Relaxed surfaces of MnRuV3Tc3 (P4mm)

Miller indices refer to the conventional cell with roughly a = 3.0 Å, c = 12.0 Å. A slab's termination, or an adsorbate's site, needn't be the most stable one. Unless it was free, the lattice is the bulk crystal's, which may come from another functional.

A (001) slab (1 Mn, 1 Ru, 3 Tc and 3 V atoms, net moment 3.7 μB), relaxed in r2SCAN+rVV10 with the first 4 atoms held:
8
Lattice="3.0042 0 0 0 3.0042 0 0 0 24.928" pbc="T T F"
Tc 1.502 1.502 10.189
V 0 0 11.675
Tc 1.502 1.502 13.181
V 0 0 14.684
Ru 1.502 1.502 7.384
V 0 0 8.624
Tc 1.502 1.502 16.135
Mn 0 0 17.719

A (110) slab (5 Mn, 5 Ru, 15 Tc and 15 V atoms, net moment 18.3 μB), relaxed in r2SCAN+rVV10:
40
Lattice="4.2486 0 0 0 11.9694 0 0 0 23.0573" pbc="T T F"
Mn 0 0.034 7.159
V 0 2.991 7.349
Ru 2.124 1.626 7.412
Tc 2.124 4.504 7.38
V 0 5.964 7.371
Tc 2.124 7.476 7.369
V 0 8.961 7.363
Tc 2.124 10.387 7.361
Ru 0 1.566 9.427
V 2.124 2.951 9.389
Tc 0 4.484 9.406
V 2.124 5.972 9.402
Tc 0 7.474 9.396
V 2.124 8.987 9.393
Tc 0 10.445 9.366
Mn 2.124 11.939 9.38
Ru 2.124 1.562 11.529
V 0 2.952 11.529
Tc 2.124 4.486 11.529
V 0 5.981 11.529
Tc 2.124 7.482 11.529
V 0 9.012 11.529
Tc 2.124 10.444 11.529
Mn 0 11.934 11.529
Ru 0 1.566 13.63
V 2.124 2.951 13.668
Tc 0 4.484 13.652
V 2.124 5.972 13.655
Tc 0 7.474 13.661
V 2.124 8.987 13.664
Tc 0 10.445 13.691
Mn 2.124 11.939 13.678
Ru 2.124 1.626 15.645
V 0 2.991 15.708
Tc 2.124 4.504 15.677
V 0 5.964 15.686
Tc 2.124 7.476 15.688
V 0 8.961 15.694
Tc 2.124 10.387 15.696
Mn 0 0.034 15.898

A (104) slab (5 Mn, 5 Ru, 15 Tc and 15 V atoms, net moment 18.6 μB), relaxed in r2SCAN+rVV10 with the first 8 atoms held:
40
Lattice="3.0042 0 0 0 16.9609 0 0 0 23.1234" pbc="T T F"
V 0 2.089 11.537
Tc 1.502 4.215 11.544
V 0 6.34 11.549
Tc 1.502 8.432 11.52
Mn 0 10.56 11.529
V 0 14.796 11.523
Tc 1.502 16.936 11.544
Ru 1.502 12.755 11.603
Mn 0 14.792 7.199
V 0 10.63 7.322
Tc 1.502 12.52 7.314
V 0 2.142 7.364
Tc 1.502 4.211 7.379
V 0 6.356 7.404
Tc 1.502 8.463 7.382
Ru 1.502 0.103 7.46
Tc 1.502 2.114 9.428
V 0 4.223 9.417
Tc 1.502 6.345 9.42
V 0 8.486 9.416
Tc 1.502 10.563 9.408
Mn 0 12.701 9.412
V 0 16.906 9.369
Ru 1.502 14.857 9.482
Tc 1.502 2.081 13.643
Mn 0 8.404 13.645
V 0 4.226 13.713
Tc 1.502 6.289 13.651
Ru 1.502 10.625 13.698
V 0 12.664 13.683
Tc 1.502 14.816 13.655
V 0 16.921 13.673
V 0 2.083 15.69
Tc 1.502 4.081 15.7
Ru 1.502 8.673 15.701
V 0 10.543 15.733
Tc 1.502 12.724 15.696
V 0 14.798 15.681
Tc 1.502 16.926 15.7
Mn 0 6.396 15.881

A (103) slab (5 Mn, 5 Ru, 15 Tc and 15 V atoms, net moment 18.7 μB), relaxed in r2SCAN+rVV10 with the first 16 atoms held:
40
Lattice="3.0042 0 0 0 14.9832 0 0 0 26.2541" pbc="T T F"
Tc 1.502 7.437 10.86
V 0 5.37 11.184
Tc 1.502 3.265 11.48
V 0 1.159 11.774
Tc 1.502 14.051 12.08
V 0 11.93 12.363
Ru 1.502 9.921 12.73
Mn 0 7.738 12.967
Tc 1.502 5.63 13.26
V 0 3.563 13.584
Tc 1.502 1.458 13.88
V 0 14.336 14.174
Tc 1.502 12.244 14.48
V 0 10.122 14.762
Ru 1.502 8.114 15.13
Mn 0 5.931 15.367
Tc 1.502 2.556 7.447
V 0 0.684 7.621
Ru 1.502 13.601 8.037
Mn 0 11.321 8.096
Tc 1.502 9.056 8.512
V 0 7.183 8.776
Tc 1.502 5.086 9.123
V 0 2.997 9.372
Tc 1.502 0.883 9.718
V 0 13.727 9.922
Ru 1.502 11.69 10.354
Mn 0 9.546 10.558
Tc 1.502 3.809 15.675
V 0 1.791 16.003
Tc 1.502 14.632 16.253
V 0 12.532 16.539
Tc 1.502 10.421 16.907
V 0 8.312 17.179
Ru 1.502 6.429 17.38
Mn 0 4.221 17.859
Tc 1.502 1.898 18.028
V 0 14.949 18.28
Tc 1.502 12.825 18.61
V 0 10.927 18.878
